Relaxed point defects in SrGeP2O8 (C2/c)

Each is one defect in a periodic cell, named by the atoms that it adds and removes. Nearby atoms may have rearranged, and its site needn't be the most stable one. Unless it was free, the lattice is the bulk crystal's, which may come from another functional.

Ga in place of one Sr atom (GaGe10O80P20Sr9, charge +1), loosely relaxed in r2SCAN:
120
Lattice="-8.1205 7.615 0.0129 4.7595 7.615 7.1341 3.3609 10.1534 -7.147" pbc="T T T"
O 0.555 12.624 -6.324
O 3.536 11.765 -6.045
O -1.707 13.903 -5.624
P 0.245 11.388 -5.469
Sr 2.506 8.443 -5.371
P -3.18 13.908 -5.273
P -3.327 18.985 -5.194
O -1.322 16.475 -5.05
O -1.183 11.36 -5.011
O -3.505 12.567 -4.55
Ga 2.676 12.753 -4.583
O -3.626 17.625 -4.551
O 1.296 11.505 -4.301
O -3.431 15.06 -4.252
O 1.117 16.823 -4.313
O 4.619 12.5 -4.113
Ge -2.363 11.43 -3.586
Ge -2.376 16.465 -3.567
O 2.323 13.77 -3.056
O -1.301 7.745 -2.905
O -1.284 12.828 -2.873
O -1.371 17.948 -2.93
O 2.15 8.695 -2.829
O -5.904 11.341 -2.849
O -1.202 10.245 -2.687
O -1.182 15.345 -2.615
O -1.224 20.44 -2.64
O -3.443 11.513 -2.112
O 4.689 14.053 -2.094
O -3.498 16.578 -2.131
P -1.507 8.921 -1.917
P -1.485 14.004 -1.87
P -1.558 19.106 -1.908
P 3.217 13.999 -1.784
Sr 0.814 16.889 -1.798
Sr 0.795 6.507 -1.741
P 3.159 8.892 -1.732
P -4.912 11.487 -1.729
P 3.246 19.14 -1.651
Sr 0.656 11.529 -1.556
O -2.966 8.968 -1.512
O -2.943 14.045 -1.453
O 5.186 16.583 -1.482
O -3.021 19.125 -1.506
O 2.822 15.327 -1.111
O -0.277 3.745 -0.961
O -5.262 7.73 -0.981
O 2.832 10.244 -1.013
O -5.223 12.803 -0.962
O -0.483 8.825 -0.816
O 2.907 12.821 -0.84
O -0.461 13.821 -0.779
O -0.541 18.931 -0.812
O 3.018 20.425 -0.815
O 2.988 7.753 -0.696
O -5.136 10.298 -0.749
O 3.011 17.908 -0.714
O -0.463 24.024 -0.741
Ge -4.081 8.889 -0.064
Ge 4 11.394 -0.06
Ge 4.061 16.505 -0.052
Ge -4.071 13.959 0.004
Ge -3.924 3.876 0.081
O 5.084 15.078 0.625
O -3.042 17.62 0.639
O -3.05 7.508 0.661
O -3.015 12.538 0.691
O 0.492 6.552 0.803
O 0.475 16.646 0.753
O 0.571 21.68 0.753
O -2.944 10.03 0.924
O 0.358 11.491 0.865
O 5.156 12.574 0.855
O -2.893 15.119 0.939
O 5.296 17.675 0.933
O -2.83 5.04 1.027
O -5.343 8.863 1.335
O 2.871 11.353 1.378
O 2.958 16.413 1.394
O 2.955 6.248 1.46
P 4.87 13.895 1.626
P -3.202 6.369 1.717
P -3.22 11.361 1.682
P -3.208 16.46 1.663
Sr -0.848 8.64 1.797
Sr -0.882 13.707 1.813
P 1.499 16.465 1.839
Sr -0.855 18.8 1.751
P 1.493 6.303 1.89
P 1.447 11.362 1.903
O 3.413 13.887 2.035
O 3.46 8.801 2.082
O -4.687 11.311 2.101
O 1.195 4.955 2.633
O 1.192 15.14 2.598
O 1.194 10.032 2.658
O 5.909 14.029 2.705
O -2.171 16.653 2.74
O -2.205 11.503 2.779
O 1.343 17.642 2.839
O 1.33 7.45 2.939
O 1.278 12.549 2.883
Ge 2.362 13.966 3.54
Ge 2.424 3.911 3.584
Ge 2.393 8.878 3.572
O 3.452 10.31 4.197
O -4.607 12.87 4.282
O -1.176 8.93 4.429
O 3.552 12.813 4.422
O -1.193 13.774 4.37
O 3.598 7.749 4.529
O 1.287 14.052 5.015
O 1.336 8.974 5.068
P 3.341 11.487 5.216
Sr -2.499 16.851 5.249
P 3.301 6.423 5.281
Sr -2.428 11.611 5.342
P -0.166 13.988 5.45
O 1.918 11.515 5.749
O -0.305 12.839 6.482

Ga in place of one Sr atom (GaGe10O80P20Sr9, atomic moments summing to 0.7 μB), loosely relaxed in r2SCAN:
120
Lattice="-8.1205 7.615 0.0129 4.7595 7.615 7.1341 3.3609 10.1534 -7.147" pbc="T T T"
O 0.36 12.508 -6.556
O -1.763 13.864 -5.682
P 0.246 11.421 -5.493
Sr 2.553 8.551 -5.387
P -3.215 13.897 -5.261
P -3.317 18.938 -5.307
O -1.168 11.349 -4.961
O -1.307 16.425 -5.037
Ga 2.585 13.29 -4.713
O -3.511 12.558 -4.517
O -3.581 17.647 -4.482
O 1.328 11.689 -4.422
O 4.523 12.558 -4.343
O 1.145 16.698 -4.321
O -3.427 15.058 -4.246
Ge -2.344 11.426 -3.551
Ge -2.379 16.486 -3.561
O -1.326 7.77 -2.909
O -1.284 12.843 -2.857
O -1.33 17.913 -2.881
O 2.154 8.754 -2.809
O -5.904 11.303 -2.814
O 2.204 13.787 -2.839
O -1.259 20.412 -2.696
O -1.187 10.264 -2.601
O -1.19 15.35 -2.604
O -3.445 11.508 -2.087
O 4.648 14.026 -2.134
O -3.488 16.566 -2.102
P -1.507 8.917 -1.877
P -1.49 14.017 -1.855
P -1.541 19.1 -1.905
Sr 0.794 6.527 -1.75
Sr 0.833 16.85 -1.793
P 3.168 8.915 -1.711
P -4.913 11.466 -1.696
Sr 0.776 11.635 -1.696
P 3.206 14.009 -1.692
P 3.213 19.117 -1.684
O -2.963 8.965 -1.458
O 5.166 16.587 -1.476
O -3.001 19.122 -1.487
O -2.949 14.044 -1.445
O 2.863 10.259 -0.968
O -5.23 12.8 -0.955
O 2.876 15.351 -1
O 2.917 20.461 -0.965
O -0.336 3.752 -0.935
O -5.251 7.733 -0.949
O -0.484 8.741 -0.789
O -0.465 13.85 -0.763
O -0.513 18.985 -0.811
O -0.48 23.943 -0.806
O 2.979 7.753 -0.696
O -5.122 10.299 -0.69
O 2.97 12.847 -0.703
O 3.031 17.951 -0.659
Ge -3.994 3.84 0.009
Ge -4.076 8.874 0.003
Ge 4.043 11.404 -0.016
Ge -4.076 13.956 0.005
Ge 4.088 16.527 -0.005
O 5.123 15.079 0.645
O 0.428 1.241 0.733
O -3.022 7.464 0.681
O -3.007 12.536 0.686
O -3.004 17.617 0.669
O 0.486 6.544 0.781
O 0.443 11.523 0.789
O 0.506 16.691 0.771
O 0.51 21.667 0.789
O 5.212 12.574 0.911
O -2.893 15.112 0.946
O -2.876 4.972 0.991
O -2.904 10.028 0.957
O 5.304 17.655 0.985
O 2.932 11.341 1.438
O 2.982 16.432 1.441
O 2.945 6.246 1.458
O -5.211 8.822 1.469
P -3.195 6.301 1.711
P -3.215 11.366 1.688
P 4.915 13.911 1.659
P -3.192 16.451 1.685
Sr -0.854 8.583 1.791
Sr -0.876 13.691 1.812
Sr -0.836 18.796 1.78
P 1.481 6.308 1.872
P 1.477 11.369 1.875
P 1.521 16.478 1.862
O 3.45 13.899 2.05
O 3.468 8.797 2.084
O -4.688 11.33 2.07
O 1.162 4.971 2.623
O 1.188 10.036 2.62
O 1.196 15.132 2.577
O -2.214 11.535 2.798
O 5.935 14.064 2.753
O -2.165 16.625 2.77
O 1.321 7.459 2.912
O 1.285 12.551 2.863
O 1.358 17.626 2.893
Ge 2.361 3.843 3.52
Ge 2.365 13.97 3.534
Ge 2.384 8.885 3.562
O 3.443 10.303 4.207
O -4.688 12.846 4.226
O -1.186 8.779 4.386
O 3.55 12.816 4.416
O -1.212 13.827 4.363
O 3.574 7.728 4.513
O 1.304 8.979 5.034
O 1.269 14.063 4.999
P 3.266 6.388 5.24
P 3.309 11.491 5.212
Sr -2.518 11.665 5.361
P -0.181 14.01 5.445
Sr -2.534 16.822 5.356
O 1.867 11.544 5.685
O -0.342 12.848 6.46

Ga in place of one Sr atom (GaGe20O160P40Sr19, charge -1), loosely relaxed in r2SCAN:
240
Lattice="4.7595 -12.6917 7.1341 4.7595 12.6917 7.1341 -6.7218 0 14.2939" pbc="T T T"
O 1.221 -0.116 2.642
O 1.31 -2.679 2.887
O 1.343 2.366 2.886
Ge 2.381 -1.264 3.572
Ge 2.352 3.802 3.553
O 1.289 -1.193 5.049
O 1.24 3.88 5.017
P 3.28 -8.838 5.229
P 3.251 -3.765 5.253
P 3.257 1.321 5.26
P 3.26 6.386 5.261
P -0.172 -1.224 5.46
O 1.791 -3.726 5.667
O 1.799 1.346 5.684
O 1.803 6.425 5.685
O -0.476 0.107 6.21
O -0.369 -2.395 6.467
O -0.356 2.681 6.499
Ge 0.697 -3.811 7.14
Ge 0.702 1.27 7.15
Ge 0.709 6.348 7.155
O 1.751 -5.214 7.811
O 1.771 -0.146 7.833
O 1.786 4.934 7.84
O 5.24 -1.156 7.913
O 5.231 3.922 7.908
O 5.238 9.015 7.916
O 1.842 -7.695 8.062
O 1.878 -2.65 8.083
O 1.889 2.425 8.096
O 1.883 7.511 8.091
O -0.408 -3.884 8.609
O -0.39 1.181 8.625
P 1.55 -6.385 8.824
P 1.578 -1.32 8.834
P 1.587 3.76 8.84
P 1.579 8.85 8.833
Ga 3.927 -9.123 8.881
Sr 3.919 -4.111 8.922
Sr 3.918 0.998 8.921
Sr 3.918 6.091 8.922
Sr 3.915 11.239 8.924
P -1.852 1.223 9.031
O 0.082 -6.417 9.234
O 0.118 -1.354 9.25
O 0.126 3.728 9.252
O 5.949 2.425 9.748
O 5.996 -7.696 9.78
O 5.96 -2.649 9.761
O -2.157 -0.108 9.785
O 5.954 7.511 9.753
O 2.545 -6.171 9.928
O 2.597 -1.154 9.93
O 2.606 3.922 9.936
O 2.598 9.016 9.927
O 6.085 -5.213 10.029
O -2.056 -2.677 10.031
O 6.065 -0.145 10.01
O -2.044 2.396 10.035
O 6.052 4.934 10.004
Ge 7.141 -3.812 10.703
Ge -0.978 -1.274 10.717
Ge 7.134 1.268 10.693
Ge -0.972 3.806 10.719
Ge 7.128 6.349 10.689
O 0.082 -4.941 11.403
O 0.096 0.138 11.402
O 0.1 5.22 11.402
O 3.566 -3.931 11.496
O 3.555 1.164 11.49
O 3.554 6.232 11.488
O 3.568 11.297 11.503
O 3.456 -8.98 11.608
O 0.18 -7.509 11.655
O 0.198 -2.437 11.656
O 0.207 2.642 11.654
O 0.202 7.726 11.653
O 6.046 -3.727 12.176
O -2.071 -1.195 12.187
O 6.038 1.345 12.16
O -2.056 3.886 12.193
O 6.035 6.424 12.16
P -0.124 -8.84 12.404
P -0.104 -3.771 12.407
P 8.009 -1.224 12.383
P -0.098 1.311 12.405
P -0.096 6.393 12.405
Sr 2.253 -11.135 12.464
Sr 2.261 -6.135 12.465
Sr 2.243 -1.015 12.494
Sr 2.25 4.065 12.502
Sr 2.244 9.153 12.492
P 4.554 -8.837 12.614
P 4.586 -3.766 12.589
P -3.533 -1.222 12.598
P 4.58 1.32 12.583
P 4.577 6.386 12.583
O -1.566 -3.73 12.821
O 6.547 -1.194 12.792
O -1.556 1.344 12.823
O 6.595 3.878 12.827
O -1.554 6.426 12.822
O 4.28 -2.431 13.335
O -3.83 0.111 13.341
O 4.29 2.654 13.33
O 4.274 7.721 13.332
O 4.295 -7.502 13.385
O 0.881 -8.999 13.511
O 0.916 -3.931 13.5
O 0.926 1.148 13.497
O 0.928 6.235 13.497
O 0.906 11.298 13.499
O 4.395 -4.933 13.599
O -3.729 -2.393 13.605
O 4.376 0.141 13.578
O -3.719 2.681 13.601
O 4.388 5.206 13.574
Ge -2.663 -3.807 14.289
Ge 5.454 -1.265 14.268
Ge -2.658 1.267 14.293
Ge 5.484 3.801 14.292
Ge -2.654 6.345 14.292
O -1.594 -5.222 14.967
O 6.526 -2.679 14.955
O -1.579 -0.151 14.969
O -6.189 1.293 15.041
O 6.5 2.37 14.964
O -1.577 4.934 14.974
O 1.885 -11.308 15.074
O 1.892 -6.233 15.07
O 1.867 -1.158 15.068
O 1.866 3.921 15.068
O 1.872 9.006 15.068
O -1.495 -7.726 15.224
O -1.479 -2.653 15.229
O 6.615 -0.115 15.193
O -1.47 2.431 15.222
O -1.47 7.514 15.221
O 4.348 -1.354 15.735
O 4.346 3.728 15.74
O 4.376 -6.416 15.765
O -3.763 -3.881 15.754
O -3.728 1.179 15.768
P -1.797 -6.392 15.972
P -1.778 -1.319 15.978
P 6.319 1.212 15.974
P -1.777 3.76 15.979
P -1.778 8.842 15.976
Sr 0.558 -9.15 16.068
Sr 0.558 -4.081 16.068
Sr 0.558 1.009 16.069
Sr 0.558 6.081 16.068
Sr 0.558 11.171 16.068
P 2.912 -6.392 16.165
P 2.892 -1.319 16.158
P -5.203 1.214 16.164
P 2.892 3.76 16.159
P 2.894 8.841 16.161
O -3.26 -6.417 16.373
O 4.877 -3.881 16.382
O -3.234 -1.354 16.4
O 4.843 1.18 16.368
O -3.231 3.727 16.4
O 2.61 -7.726 16.913
O 2.595 -2.653 16.908
O 2.586 2.431 16.915
O 2.586 7.513 16.916
O -0.77 -11.307 17.063
O -0.777 -6.232 17.067
O -0.753 -1.157 17.069
O 7.305 1.278 17.097
O -0.749 3.921 17.068
O -0.756 9.006 17.068
O 2.709 -5.222 17.171
O 2.695 -0.15 17.167
O 2.692 4.934 17.163
Ge 3.778 -3.807 17.848
Ge 3.773 1.267 17.844
Ge 3.77 6.345 17.845
O -3.28 -4.933 18.538
O 4.844 -2.392 18.531
O 4.834 2.681 18.535
O 0.232 -8.999 18.627
O 0.2 -3.932 18.637
O -3.264 0.143 18.556
O 0.189 1.148 18.64
O -3.273 5.206 18.565
O 0.188 6.235 18.64
O 0.209 11.299 18.637
O -3.18 -7.503 18.756
O -3.165 -2.43 18.8
O 4.945 0.111 18.796
O -3.174 2.656 18.811
O -3.159 7.72 18.804
O 2.682 -3.73 19.317
O 2.671 1.344 19.313
O 2.67 6.426 19.315
P 4.648 -1.222 19.539
Sr -1.129 -1.014 19.643
Sr -1.135 4.066 19.635
Sr -1.13 9.153 19.646
Sr -1.134 -11.139 19.669
P 1.239 -8.84 19.733
Sr -1.143 -6.128 19.67
P 1.22 -3.77 19.73
P 1.213 1.311 19.732
P 1.211 6.393 19.732
O 3.186 -1.194 19.95
O 3.17 3.886 19.943
O -2.348 -8.984 20.537
O 0.935 -7.508 20.482
O 0.917 -2.436 20.481
O 0.908 2.642 20.483
O 0.914 7.726 20.483
O -2.45 -3.929 20.64
O -2.44 1.159 20.646
O -2.438 6.234 20.649
O -2.453 11.299 20.636
O 1.034 -4.94 20.735
O 1.02 0.138 20.736
O 1.015 5.22 20.735
Ge 2.093 -1.273 21.42
Ge 2.087 3.807 21.418
O 3.172 -2.677 22.106
O 3.159 2.396 22.101
O -1.43 -6.175 22.207
O 3.272 -0.108 22.352
O 1.034 -6.416 22.903
O 0.998 -1.353 22.887
O 0.989 3.728 22.885
P 2.967 1.223 23.105
P -0.434 -6.386 23.312
P -0.463 -1.32 23.303
P -0.472 3.76 23.298
P -0.465 8.849 23.304
O 1.524 -3.883 23.528
O 1.506 1.182 23.513
O 1.472 2.681 25.64
O 1.486 -2.396 25.671
O 1.591 0.107 25.926

Ga in place of one Sr atom (GaGe10O80P20Sr9, charge +1), loosely relaxed in HSE06:
120
Lattice="-8.1205 7.615 0.0129 4.7595 7.615 7.1341 3.3609 10.1534 -7.147" pbc="T T T"
O 0.521 12.606 -6.35
O 3.533 11.771 -6.026
O -1.713 13.901 -5.64
P 0.245 11.391 -5.471
Sr 2.507 8.436 -5.367
P -3.179 13.905 -5.278
P -3.33 18.985 -5.189
O -1.172 11.359 -4.99
O -1.321 16.471 -5.038
O -3.494 12.566 -4.556
Ga 2.697 12.735 -4.55
O -3.614 17.626 -4.554
O 1.295 11.521 -4.308
O -3.424 15.057 -4.262
O 1.111 16.816 -4.322
O 4.637 12.493 -4.104
Ge -2.361 11.429 -3.585
Ge -2.377 16.462 -3.563
O 2.343 13.775 -3.062
O -1.308 7.746 -2.89
O -5.899 11.345 -2.854
O -1.292 12.828 -2.858
O -1.376 17.947 -2.92
O 2.149 8.696 -2.825
O -1.212 10.247 -2.67
O -1.191 15.344 -2.601
O -1.225 20.439 -2.622
O -3.448 11.516 -2.125
O 4.69 14.058 -2.097
O -3.505 16.577 -2.141
P -1.509 8.922 -1.909
P -1.485 14.004 -1.861
P -1.555 19.103 -1.902
P 3.219 14.002 -1.788
Sr 0.816 16.896 -1.802
Sr 0.791 6.505 -1.733
P 3.158 8.892 -1.735
P -4.911 11.49 -1.735
P 3.241 19.14 -1.66
O -2.964 8.967 -1.5
Sr 0.641 11.521 -1.544
O 5.197 16.586 -1.468
O -3.014 19.124 -1.495
O -2.936 14.044 -1.435
O 2.828 15.332 -1.129
O -0.275 3.749 -0.975
O -5.26 7.729 -0.991
O 2.839 10.241 -1.016
O -5.216 12.802 -0.968
O 2.912 12.822 -0.851
O -0.489 8.821 -0.809
O -5.13 10.298 -0.765
O -0.464 13.819 -0.773
O -0.542 18.923 -0.808
O 3.015 20.427 -0.837
O 2.994 7.751 -0.707
O 3.023 17.909 -0.726
O -0.46 24.028 -0.734
Ge -4.087 8.89 -0.067
Ge 4.001 11.394 -0.062
Ge 4.064 16.508 -0.053
Ge -4.072 13.959 0.003
Ge -3.927 3.872 0.074
O 5.072 15.076 0.629
O -3.052 17.621 0.648
O -3.069 7.51 0.666
O -3.025 12.537 0.703
O 0.498 6.543 0.813
O 0.474 16.649 0.75
O 0.573 21.677 0.752
O -2.957 10.032 0.927
O 0.359 11.488 0.864
O 5.144 12.575 0.863
O -2.899 15.12 0.944
O 5.287 17.675 0.946
O -2.848 5.045 1.02
O -5.36 8.868 1.318
O 2.862 11.354 1.361
O 2.949 16.412 1.373
O 2.955 6.251 1.451
P 4.87 13.896 1.628
P -3.21 6.367 1.713
P -3.222 11.358 1.686
P -3.207 16.46 1.664
Sr -0.851 18.794 1.745
Sr -0.849 8.62 1.8
Sr -0.884 13.698 1.817
P 1.499 16.467 1.83
P 1.501 6.3 1.895
P 1.447 11.361 1.898
O 3.42 13.888 2.048
O 3.469 8.8 2.097
O -4.68 11.308 2.12
O 1.225 4.963 2.644
O 1.203 10.031 2.647
O 1.2 15.142 2.585
O 5.91 14.032 2.702
O -2.171 16.656 2.735
O -2.206 11.501 2.778
O 1.352 17.643 2.826
O 1.343 7.451 2.932
O 1.286 12.55 2.871
Ge 2.362 13.969 3.538
Ge 2.394 8.879 3.574
Ge -5.685 11.529 3.609
O 3.445 10.31 4.204
O -4.606 12.873 4.297
O -1.179 8.922 4.423
O 3.542 12.815 4.422
O -1.192 13.771 4.367
O 3.594 7.752 4.541
O 1.326 8.977 5.05
O 1.277 14.058 4.999
P 3.34 11.49 5.213
Sr -2.495 16.872 5.235
P 3.308 6.427 5.292
Sr -2.425 11.62 5.34
P -0.169 13.99 5.445
O 1.924 11.519 5.753
O -0.298 12.841 6.47

Ga in place of one Sr atom (GaGe10O80P20Sr9, atomic moments summing to 0.7 μB), loosely relaxed in HSE06:
120
Lattice="-8.1205 7.615 0.0129 4.7595 7.615 7.1341 3.3609 10.1534 -7.147" pbc="T T T"
O 0.353 12.512 -6.548
O -1.768 13.864 -5.695
P 0.241 11.42 -5.5
Sr 2.557 8.545 -5.386
P -3.214 13.896 -5.265
P -3.324 18.936 -5.319
O -1.31 16.424 -5.025
O -1.158 11.349 -4.941
Ga 2.578 13.271 -4.715
O -3.501 12.559 -4.524
O -3.569 17.651 -4.487
O 1.317 11.685 -4.425
O 4.527 12.552 -4.353
O -3.423 15.057 -4.256
O 1.132 16.698 -4.329
Ge -2.38 16.484 -3.56
Ge -2.347 11.424 -3.548
O -1.331 7.77 -2.9
O -1.337 17.912 -2.868
O 2.157 8.762 -2.808
O -5.898 11.304 -2.813
O -1.288 12.84 -2.844
O 2.222 13.773 -2.839
O -1.272 20.412 -2.693
O -1.194 10.261 -2.591
O -1.197 15.348 -2.595
O -3.448 11.51 -2.096
O 4.646 14.026 -2.147
O -3.492 16.569 -2.113
P -1.51 8.915 -1.873
P -1.487 14.016 -1.85
P -1.543 19.103 -1.902
Sr 0.838 16.859 -1.798
Sr 0.794 6.533 -1.749
P 3.17 8.916 -1.714
P -4.909 11.469 -1.698
Sr 0.764 11.63 -1.665
P 3.213 14.008 -1.69
P 3.215 19.115 -1.686
O 5.174 16.585 -1.46
O -2.997 19.123 -1.475
O -2.96 8.963 -1.445
O -2.941 14.043 -1.432
O -5.245 7.731 -0.954
O 2.87 10.257 -0.973
O -5.221 12.8 -0.96
O 2.881 15.348 -1.009
O 2.927 20.455 -0.967
O -0.339 3.758 -0.943
O -0.49 8.741 -0.787
O -0.467 13.848 -0.76
O -0.517 18.99 -0.813
O -0.484 23.935 -0.8
O 2.988 7.754 -0.708
O -5.113 10.301 -0.7
O 2.978 12.842 -0.714
O 3.042 17.948 -0.668
Ge -3.993 3.844 0.008
Ge -4.079 8.875 0.003
Ge 4.044 11.4 -0.014
Ge -4.074 13.959 0.004
Ge 4.09 16.526 -0.004
O 0.424 1.235 0.725
O -3.034 7.467 0.689
O -3.015 12.538 0.697
O 5.117 15.078 0.651
O -3.01 17.616 0.677
O 0.499 6.549 0.787
O 0.445 11.519 0.79
O 0.51 16.695 0.764
O 0.511 21.666 0.79
O 5.205 12.578 0.913
O -2.886 4.978 0.988
O -2.914 10.032 0.959
O -2.896 15.115 0.95
O 5.304 17.653 0.994
O 2.947 6.25 1.447
O 2.924 11.342 1.422
O 2.976 16.433 1.425
O -5.221 8.827 1.458
P -3.206 6.3 1.707
P -3.216 11.366 1.691
P 4.911 13.912 1.659
P -3.192 16.45 1.688
Sr -0.857 8.576 1.793
Sr -0.875 13.684 1.816
Sr -0.836 18.785 1.782
P 1.492 6.308 1.877
P 1.477 11.366 1.872
P 1.52 16.48 1.853
O 3.475 8.797 2.097
O -4.683 11.328 2.081
O 3.452 13.899 2.059
O 1.175 4.978 2.622
O 1.194 10.035 2.613
O 1.203 15.136 2.564
O 5.931 14.066 2.747
O -2.22 11.538 2.799
O 1.291 12.552 2.85
O -2.167 16.627 2.768
O 1.328 7.461 2.906
O 1.365 17.628 2.879
Ge 2.36 3.85 3.516
Ge 2.363 13.973 3.532
Ge 2.385 8.885 3.562
O 3.435 10.303 4.213
O -4.69 12.844 4.242
O -1.182 8.775 4.389
O 3.539 12.817 4.419
O -1.209 13.826 4.364
O 3.564 7.726 4.524
O 1.3 8.979 5.023
O 1.262 14.066 4.984
P 3.267 6.387 5.247
P 3.307 11.493 5.211
Sr -2.507 11.676 5.36
P -0.18 14.012 5.442
Sr -2.54 16.832 5.367
O 1.872 11.543 5.695
O -0.335 12.849 6.45

Ga in place of one Sr atom (GaGe10O80P20Sr9, charge -1), loosely relaxed in HSE06:
120
Lattice="-8.1205 7.615 0.0129 4.7595 7.615 7.1341 3.3609 10.1534 -7.147" pbc="T T T"
O 0.334 12.517 -6.448
O -1.815 13.882 -5.695
Sr 2.524 8.666 -5.352
P 0.166 11.362 -5.441
Ga 2.539 13.702 -5.41
P -3.263 13.917 -5.262
P -3.241 18.982 -5.269
O -1.301 11.333 -5.033
O -1.292 16.422 -5.029
O -3.554 12.583 -4.515
O -3.538 17.652 -4.508
O 1.158 16.681 -4.359
O 1.149 11.44 -4.321
O 4.721 12.515 -4.266
O -3.444 15.083 -4.257
Ge -2.376 11.422 -3.57
Ge -2.376 16.505 -3.568
O -1.321 7.766 -2.888
O -1.319 12.842 -2.876
O -1.311 17.916 -2.867
O 2.173 8.756 -2.776
O -5.931 11.31 -2.788
O 2.077 13.853 -2.678
O -1.208 10.266 -2.614
O -1.21 15.342 -2.616
O -1.21 20.425 -2.609
O -3.47 11.507 -2.11
O 4.606 14.036 -2.145
O -3.475 16.582 -2.107
P -1.504 8.93 -1.88
P -1.503 14.009 -1.874
P -1.491 19.089 -1.871
Sr 0.83 6.588 -1.759
Sr 0.868 11.724 -1.824
Sr 0.868 16.74 -1.825
P 3.193 8.93 -1.691
P -4.925 11.471 -1.688
P 3.167 14.009 -1.673
P 3.194 19.091 -1.701
O -2.958 8.963 -1.459
O -2.958 14.042 -1.452
O 5.172 16.574 -1.464
O -2.941 19.118 -1.434
O -5.227 7.72 -0.955
O 2.905 20.425 -0.96
O -0.386 3.702 -0.891
O 2.9 10.264 -0.949
O -5.221 12.801 -0.939
O 2.903 15.346 -0.918
O -0.49 8.752 -0.788
O -0.496 13.846 -0.775
O -0.468 18.928 -0.783
O -0.478 23.994 -0.78
O 3.013 7.763 -0.688
O -5.111 10.299 -0.692
O 3.023 12.839 -0.66
O 3.005 17.916 -0.708
Ge -4.03 3.804 0.02
Ge -4.058 8.88 0.002
Ge 4.072 11.426 0.002
Ge -4.05 13.961 0.009
Ge 4.071 16.503 -0.006
O 0.531 1.311 0.749
O -3.004 7.473 0.676
O -2.986 12.544 0.695
O 5.138 15.084 0.687
O -2.986 17.624 0.701
O 0.54 6.521 0.774
O 0.496 11.543 0.764
O 0.491 16.626 0.772
O 0.473 21.695 0.786
O -2.921 4.996 0.932
O -2.874 10.044 0.943
O -2.867 15.124 0.949
O 5.226 17.649 0.928
O 5.247 12.58 0.96
O 2.993 6.274 1.46
O -5.139 8.798 1.463
O 2.965 11.335 1.454
O 2.959 16.425 1.451
P -3.197 6.308 1.69
P -3.173 11.371 1.695
P 4.945 13.919 1.69
P -3.17 16.451 1.699
Sr -0.837 8.572 1.782
Sr -0.836 13.674 1.781
Sr -0.828 18.765 1.781
P 1.532 6.308 1.876
P 1.506 11.371 1.86
P 1.505 16.455 1.865
O 3.498 8.798 2.107
O -4.619 11.337 2.127
O 3.485 13.887 2.096
O 1.257 5 2.637
O 1.209 10.039 2.6
O 1.207 15.117 2.6
O -2.149 11.539 2.781
O 5.95 14.09 2.79
O -2.153 16.619 2.789
O 1.337 7.48 2.881
O 1.317 12.543 2.86
O 1.313 17.617 2.876
Ge 2.362 3.802 3.552
Ge 2.385 8.883 3.561
Ge 2.38 13.962 3.551
O 3.437 10.3 4.222
O -4.672 12.824 4.284
O -1.192 13.836 4.348
O -1.186 8.776 4.356
O 3.557 7.721 4.516
O 3.545 12.808 4.476
O 1.286 8.971 5.019
O 1.277 14.041 5.004
P 3.287 11.471 5.232
P 3.265 6.386 5.261
Sr -2.518 11.693 5.361
P -0.174 14.001 5.439
Sr -2.53 16.79 5.391
O 1.849 11.497 5.705
O -0.353 12.826 6.429
